Relaxed structures from a DFT study of the etch step CH2F2(g) → CH2F (on 1 O and 1 Sr) + F (on 2 Sr) (CH2F2 breaking its C-F bond) on bare tetragonal SrTiO3(001), SrO-ended

They can include metastable forms and reference structures, such as a clean host or a free molecule. Learned potentials proposed many of the starting structures, and made any amorphous part.

A slab (CF2H2O56Sr24Ti16), relaxed in r2SCAN+rVV10 with the first 40 atoms held:
101
Lattice="11.0046 0 0 0 11.0046 0 0 0 25" pbc="T T F"
O 5.495 0.001 6
O 10.998 0.001 6
O 2.754 2.752 6
O 8.257 2.752 6
O 5.495 5.503 6
O 10.998 5.503 6
O 2.754 8.255 6
O 8.257 8.255 6
Sr 2.751 0.003 6.193
Sr 8.253 0.003 6.193
Sr 5.499 2.754 6.193
Sr 11.001 2.754 6.193
Sr 2.751 5.505 6.193
Sr 8.253 5.505 6.193
Sr 5.499 8.256 6.193
Sr 11.001 8.256 6.193
Ti 5.501 0.002 7.918
Ti 11.003 0.002 7.918
Ti 2.749 2.753 7.918
Ti 8.252 2.753 7.918
Ti 5.501 5.505 7.918
Ti 11.003 5.505 7.918
Ti 2.749 8.256 7.918
Ti 8.252 8.256 7.918
O 4.061 1.313 7.957
O 9.564 1.313 7.957
O 1.31 1.441 7.95
O 6.812 1.441 7.95
O 4.188 4.064 7.957
O 9.69 4.064 7.957
O 1.437 4.192 7.951
O 6.939 4.192 7.951
O 4.061 6.816 7.957
O 9.564 6.816 7.957
O 1.31 6.943 7.95
O 6.812 6.943 7.95
O 4.188 9.567 7.957
O 9.69 9.567 7.957
O 1.437 9.694 7.951
O 6.939 9.694 7.951
Sr 2.755 0 9.921
O 5.504 0.002 9.915
Sr 8.247 -0.001 9.918
O 2.741 2.747 9.917
Sr 0 2.757 9.917
Sr 5.5 2.752 9.917
O 8.244 2.755 9.914
O 0.002 5.504 9.915
Sr 2.75 5.505 9.918
O 5.509 5.5 9.913
Sr 8.251 5.504 9.916
Sr 0.001 8.25 9.922
O 2.734 8.264 9.916
Sr 5.5 8.255 9.918
O 8.25 8.257 9.917
O 0.01 11 9.928
O 1.42 1.326 11.897
O 6.922 1.33 11.877
O 4.173 1.425 11.877
O 9.673 1.424 11.862
Ti 2.75 2.75 11.918
Ti 8.252 2.75 11.909
O 1.326 4.08 11.878
O 6.83 4.081 11.882
O 4.078 4.174 11.872
O 9.581 4.173 11.873
Ti 0 5.503 11.914
Ti 5.5 5.503 11.91
O 1.419 6.831 11.88
O 6.924 6.832 11.879
O 4.175 6.924 11.857
O 9.672 6.923 11.877
Ti 2.752 8.252 11.923
Ti 8.253 8.252 11.918
O 1.323 9.587 11.923
O 6.83 9.584 11.88
O 4.078 9.678 11.876
O 9.583 9.677 11.885
Ti 0 11.003 11.909
Ti 5.5 11.003 11.915
Sr 8.248 0.002 13.629
Sr 5.502 2.753 13.635
Sr 10.996 2.756 13.627
Sr 2.755 5.502 13.64
Sr 8.251 5.499 13.634
Sr 5.499 8.247 13.639
Sr 2.773 0 13.663
Sr 11.001 8.23 13.665
O 5.499 0.005 13.831
O 8.257 2.75 13.832
O 2.758 2.762 13.834
O 5.494 5.507 13.83
O 10.997 5.501 13.831
O 2.785 8.223 13.823
O 8.249 8.252 13.833
O 10.952 0.044 13.859
H 0.109 10.892 15.838
F 0.459 8.978 16.3
F 2.024 10.546 16.296
C 0.693 10.311 16.56
H 0.532 10.474 17.626

A slab (CF2H2O56Sr24Ti16), relaxed in r2SCAN+rVV10 with the first 40 atoms held:
101
Lattice="11.0046 0 0 0 11.0046 0 0 0 25" pbc="T T F"
O 5.495 0.001 6
O 10.998 0.001 6
O 2.754 2.752 6
O 8.257 2.752 6
O 5.495 5.503 6
O 10.998 5.503 6
O 2.754 8.255 6
O 8.257 8.255 6
Sr 2.751 0.003 6.193
Sr 8.253 0.003 6.193
Sr 5.499 2.754 6.193
Sr 11.001 2.754 6.193
Sr 2.751 5.505 6.193
Sr 8.253 5.505 6.193
Sr 5.499 8.256 6.193
Sr 11.001 8.256 6.193
Ti 5.501 0.002 7.918
Ti 11.003 0.002 7.918
Ti 2.749 2.753 7.918
Ti 8.252 2.753 7.918
Ti 5.501 5.505 7.918
Ti 11.003 5.505 7.918
Ti 2.749 8.256 7.918
Ti 8.252 8.256 7.918
O 4.061 1.313 7.957
O 9.564 1.313 7.957
O 1.31 1.441 7.95
O 6.812 1.441 7.95
O 4.188 4.064 7.957
O 9.69 4.064 7.957
O 1.437 4.192 7.951
O 6.939 4.192 7.951
O 4.061 6.816 7.957
O 9.564 6.816 7.957
O 1.31 6.943 7.95
O 6.812 6.943 7.95
O 4.188 9.567 7.957
O 9.69 9.567 7.957
O 1.437 9.694 7.951
O 6.939 9.694 7.951
O 0.003 0.002 9.915
Sr 2.746 -0.001 9.922
Sr 8.256 0 9.917
O 2.747 2.748 9.917
Sr 0 2.753 9.916
Sr 5.499 2.756 9.918
O 8.25 2.755 9.913
Sr 2.75 5.504 9.918
O 5.504 5.505 9.915
Sr 8.252 5.505 9.917
O 11.002 5.5 9.913
Sr 0 8.255 9.918
O 2.755 8.265 9.917
Sr 5.5 8.251 9.921
O 8.242 8.257 9.917
O 5.498 10.999 9.927
Ti -0.001 -0.001 11.913
Ti 5.501 0.001 11.91
O 1.422 1.327 11.884
O 6.928 1.327 11.866
O 4.176 1.425 11.887
O 9.677 1.428 11.874
Ti 2.748 2.75 11.918
Ti 8.251 2.752 11.908
O 1.321 4.076 11.878
O 6.825 4.077 11.875
O 4.074 4.178 11.874
O 9.575 4.179 11.876
Ti 0 5.504 11.91
Ti 5.5 5.504 11.914
O 1.423 6.824 11.863
O 6.928 6.826 11.883
O 4.178 6.93 11.878
O 9.678 6.93 11.873
Ti 2.748 8.253 11.923
Ti 8.25 8.254 11.919
O 1.321 9.58 11.88
O 6.821 9.579 11.896
O 4.077 9.686 11.918
O 9.575 9.682 11.872
Sr 8.261 0.007 13.629
Sr 5.503 2.761 13.63
Sr 11 2.755 13.635
Sr 2.745 5.503 13.64
Sr 8.256 5.501 13.636
Sr 11.003 8.25 13.642
Sr 2.729 0.001 13.667
Sr 5.501 8.234 13.666
O 10.994 0.003 13.832
O 2.747 2.76 13.833
O 8.251 2.751 13.831
O 5.5 5.497 13.832
O 11.001 5.505 13.83
O 2.721 8.225 13.823
O 8.263 8.251 13.834
O 5.541 0.047 13.859
H 5.397 10.904 15.825
F 5.051 8.993 16.304
F 3.487 10.562 16.305
C 4.821 10.328 16.559
H 4.991 10.498 17.622

A slab (CF2H2O56Sr24Ti16), relaxed in r2SCAN+rVV10 with the first 40 atoms held:
101
Lattice="11.0046 0 0 0 11.0046 0 0 0 25" pbc="T T F"
O 5.495 0.001 6
O 10.998 0.001 6
O 2.754 2.752 6
O 8.257 2.752 6
O 5.495 5.503 6
O 10.998 5.503 6
O 2.754 8.255 6
O 8.257 8.255 6
Sr 2.751 0.003 6.193
Sr 8.253 0.003 6.193
Sr 5.499 2.754 6.193
Sr 11.001 2.754 6.193
Sr 2.751 5.505 6.193
Sr 8.253 5.505 6.193
Sr 5.499 8.256 6.193
Sr 11.001 8.256 6.193
Ti 5.501 0.002 7.918
Ti 11.003 0.002 7.918
Ti 2.749 2.753 7.918
Ti 8.252 2.753 7.918
Ti 5.501 5.505 7.918
Ti 11.003 5.505 7.918
Ti 2.749 8.256 7.918
Ti 8.252 8.256 7.918
O 4.061 1.313 7.957
O 9.564 1.313 7.957
O 1.31 1.441 7.95
O 6.812 1.441 7.95
O 4.188 4.064 7.957
O 9.69 4.064 7.957
O 1.437 4.192 7.951
O 6.939 4.192 7.951
O 4.061 6.816 7.957
O 9.564 6.816 7.957
O 1.31 6.943 7.95
O 6.812 6.943 7.95
O 4.188 9.567 7.957
O 9.69 9.567 7.957
O 1.437 9.694 7.951
O 6.939 9.694 7.951
O 0.006 0.003 9.921
Sr 2.75 0.001 9.922
O 5.502 0.001 9.921
Sr 8.251 0.002 9.92
O 2.744 2.746 9.914
Sr 5.499 2.751 9.917
O 8.247 2.75 9.918
Sr 11.003 2.752 9.916
Sr 2.75 5.504 9.915
O 5.512 5.504 9.913
Sr 8.252 5.504 9.916
O 11 5.504 9.913
Sr -0.001 8.256 9.917
O 2.745 8.26 9.914
Sr 5.5 8.256 9.916
O 8.246 8.256 9.918
Ti 0.001 0.001 11.922
Ti 5.498 0.001 11.921
O 1.429 1.323 11.897
O 6.93 1.322 11.885
O 4.179 1.432 11.887
O 9.682 1.43 11.88
Ti 2.749 2.753 11.916
Ti 8.251 2.751 11.915
O 1.315 4.074 11.868
O 6.823 4.073 11.882
O 4.074 4.184 11.861
O 9.572 4.181 11.877
Ti 0 5.503 11.909
Ti 5.499 5.503 11.909
O 1.425 6.822 11.868
O 6.931 6.825 11.883
O 4.183 6.933 11.863
O 9.68 6.933 11.877
Ti 2.749 8.253 11.916
Ti 8.251 8.254 11.915
O 1.319 9.575 11.891
O 6.821 9.576 11.885
O 4.07 9.684 11.89
O 9.574 9.684 11.878
Sr 8.253 0 13.636
Sr 5.498 2.757 13.637
Sr 11.003 2.758 13.635
Sr 2.751 5.503 13.631
Sr 8.253 5.503 13.632
Sr 5.497 8.248 13.636
Sr 11.003 8.248 13.635
Sr 2.75 0.001 13.671
O 5.503 0.004 13.843
O 10.992 -0.001 13.844
O 2.755 2.792 13.822
O 8.255 2.755 13.838
O 5.494 5.504 13.831
O 11.002 5.503 13.832
O 2.752 8.217 13.822
O 8.256 8.253 13.838
F 2.722 1.092 16.397
F 2.682 9.903 16.41
C 2.662 0 17.213
H 1.716 0.021 17.757
H 3.547 10.993 17.851
